Relaxed structures: Rh(111) on Hf-ended SrHfO3(101) (orthorhombic perovskite structure)

The metal film is strained to fit the substrate, and the learned potential PET-MAD placed it. DFT then relaxed the substrate's upper half and the film's two nearest planes, with the rest of the film rigid.

The substrate's slab alone (24 Hf, 72 O and 24 Sr atoms), relaxed in r2SCAN+rVV10:
120
Lattice="0 -8.1393 0 16.3127 0 0 0 0 30.1838" pbc="T T F"
O 6.045 -7.808 5.519
O 14.201 -7.808 5.519
O 6.045 -4.402 5.519
O 14.201 -4.402 5.519
O 2.281 -3.724 5.5
O 10.437 -3.724 5.5
O 2.281 -0.348 5.5
O 10.438 -0.348 5.5
Sr 0.369 -2.035 5.574
Sr 4.061 -2.036 5.59
Sr 8.526 -2.035 5.574
Sr 12.217 -2.036 5.59
Sr 4.154 -6.105 5.717
Sr 7.92 -6.105 5.688
Sr 12.31 -6.105 5.717
Sr 16.077 -6.105 5.688
O 1.788 -6.105 7.154
O 9.945 -6.105 7.154
O 0.062 -3.698 7.348
O 8.219 -3.698 7.348
O 0.062 -0.373 7.348
O 8.219 -0.373 7.348
O 5.749 -2.035 7.35
O 13.905 -2.035 7.35
Hf 2.1 -8.119 7.498
Hf 10.256 -8.119 7.498
Hf 2.1 -4.091 7.498
Hf 6.171 -4.058 7.513
Hf 10.256 -4.091 7.498
Hf 14.327 -4.058 7.513
Hf 6.171 -0.013 7.513
Hf 14.327 -0.013 7.513
O 4.136 -7.763 7.739
O 12.293 -7.763 7.739
O 4.136 -4.447 7.739
O 12.293 -4.447 7.739
O 6.572 -6.105 7.79
O 14.728 -6.105 7.79
O 2.399 -2.035 7.832
O 10.555 -2.035 7.832
Sr 0.141 -2.035 9.475
Sr 4.247 -2.035 9.549
Sr 8.297 -2.035 9.475
Sr 12.403 -2.035 9.549
O 1.866 -7.838 9.585
O 10.022 -7.838 9.585
O 1.866 -4.372 9.585
O 10.022 -4.372 9.585
O 6.409 -3.755 9.592
O 14.565 -3.755 9.592
O 6.409 -0.316 9.592
O 14.565 -0.316 9.592
Sr 4.013 -6.105 9.701
Sr 8.139 -6.105 9.743
Sr 12.169 -6.105 9.701
Sr 16.295 -6.105 9.743
O 5.948 -6.104 11.267
O 14.104 -6.104 11.267
O 4.13 -3.784 11.391
O 12.287 -3.784 11.391
O 1.767 -2.034 11.365
O 9.923 -2.034 11.365
O 4.131 -0.284 11.391
O 12.287 -0.284 11.391
Hf 2.082 -4.062 11.611
Hf 6.18 -4.064 11.605
Hf 10.239 -4.062 11.611
Hf 14.337 -4.064 11.605
Hf 2.082 -0.006 11.611
Hf 6.18 -0.004 11.605
Hf 10.239 -0.006 11.611
Hf 14.337 -0.004 11.605
O 0.053 -7.83 11.862
O 8.209 -7.83 11.862
O 2.426 -6.104 11.901
O 10.583 -6.104 11.901
O 0.053 -4.377 11.862
O 8.209 -4.377 11.862
O 6.386 -2.034 12.01
O 14.542 -2.034 12.01
O 5.926 -7.823 13.66
O 14.083 -7.823 13.66
O 5.925 -4.379 13.66
O 14.081 -4.379 13.66
O 2.293 -3.724 13.673
O 10.45 -3.724 13.673
Sr 4.247 -2.034 13.676
Sr 12.404 -2.034 13.676
O 2.293 -0.345 13.673
O 10.449 -0.345 13.673
Sr 0.014 -6.103 13.838
Sr 8.171 -6.103 13.838
Sr 0.102 -2.034 13.752
Sr 8.259 -2.034 13.752
Sr 4.054 -6.103 13.876
Sr 12.21 -6.103 13.876
O 2.03 -6.103 15.45
O 10.187 -6.103 15.45
O 0.045 -4.026 15.396
O 8.202 -4.026 15.396
O 6.149 -2.033 15.4
O 14.306 -2.033 15.4
O 0.045 -0.04 15.395
O 8.202 -0.04 15.395
Hf 6.145 -8.102 15.587
Hf 14.302 -8.102 15.587
Hf 6.145 -4.102 15.588
Hf 14.302 -4.102 15.588
Hf 2.103 -4.004 15.608
Hf 10.259 -4.004 15.608
Hf 2.103 -0.063 15.608
Hf 10.259 -0.063 15.608
O 4.123 -8.089 15.781
O 12.279 -8.089 15.781
O 4.123 -4.116 15.782
O 12.279 -4.116 15.782
O 6.286 -6.102 15.916
O 14.442 -6.102 15.916
O 2.033 -2.033 16.039
O 10.19 -2.033 16.039

The strained film alone (84 Rh atoms), relaxed in r2SCAN+rVV10:
84
Lattice="0 -8.1393 0 16.3127 0 0 0 0 30.1838" pbc="T T F"
Rh 4.377 -7.936 18.337
Rh 9.038 -7.548 18.337
Rh 13.698 -7.161 18.337
Rh 2.046 -6.773 18.337
Rh 6.707 -6.385 18.337
Rh 11.368 -5.998 18.337
Rh 16.029 -5.61 18.337
Rh 4.377 -5.223 18.337
Rh 9.038 -4.835 18.337
Rh 13.698 -4.447 18.337
Rh 2.046 -4.06 18.337
Rh 6.707 -3.672 18.337
Rh 11.368 -3.285 18.337
Rh 16.029 -2.897 18.337
Rh 4.377 -2.509 18.337
Rh 9.038 -2.122 18.337
Rh 13.698 -1.734 18.337
Rh 2.046 -1.347 18.337
Rh 6.707 -0.959 18.337
Rh 11.368 -0.572 18.337
Rh 16.029 -0.184 18.337
Rh 2.822 -8.119 20.483
Rh 7.483 -7.731 20.483
Rh 12.144 -7.343 20.483
Rh 0.492 -6.956 20.483
Rh 5.153 -6.568 20.483
Rh 9.813 -6.181 20.483
Rh 14.474 -5.793 20.483
Rh 2.822 -5.406 20.483
Rh 7.483 -5.018 20.483
Rh 12.144 -4.63 20.483
Rh 0.492 -4.243 20.483
Rh 5.153 -3.855 20.483
Rh 9.813 -3.468 20.483
Rh 14.474 -3.08 20.483
Rh 2.822 -2.693 20.483
Rh 7.483 -2.305 20.483
Rh 12.144 -1.917 20.483
Rh 0.492 -1.53 20.483
Rh 5.153 -1.142 20.483
Rh 9.813 -0.755 20.483
Rh 14.474 -0.367 20.483
Rh 5.932 -7.913 22.624
Rh 10.593 -7.525 22.624
Rh 15.254 -7.138 22.624
Rh 3.602 -6.75 22.624
Rh 8.262 -6.363 22.624
Rh 12.923 -5.975 22.624
Rh 1.271 -5.588 22.624
Rh 5.932 -5.2 22.624
Rh 10.593 -4.812 22.624
Rh 15.254 -4.425 22.624
Rh 3.602 -4.037 22.624
Rh 8.262 -3.65 22.624
Rh 12.923 -3.262 22.624
Rh 1.271 -2.874 22.624
Rh 5.932 -2.487 22.624
Rh 10.593 -2.099 22.624
Rh 15.254 -1.712 22.624
Rh 3.602 -1.324 22.624
Rh 8.262 -0.936 22.624
Rh 12.923 -0.549 22.624
Rh 1.271 -0.161 22.624
Rh 4.378 -8.042 24.811
Rh 9.039 -7.655 24.811
Rh 13.7 -7.267 24.811
Rh 2.048 -6.88 24.811
Rh 6.709 -6.492 24.811
Rh 11.37 -6.104 24.811
Rh 16.03 -5.717 24.811
Rh 4.378 -5.329 24.811
Rh 9.039 -4.941 24.811
Rh 13.7 -4.554 24.811
Rh 2.048 -4.166 24.811
Rh 6.709 -3.779 24.811
Rh 11.37 -3.391 24.811
Rh 16.03 -3.004 24.811
Rh 4.378 -2.616 24.811
Rh 9.039 -2.228 24.811
Rh 13.7 -1.841 24.811
Rh 2.048 -1.453 24.811
Rh 6.709 -1.066 24.811
Rh 11.37 -0.678 24.811
Rh 16.03 -0.291 24.811
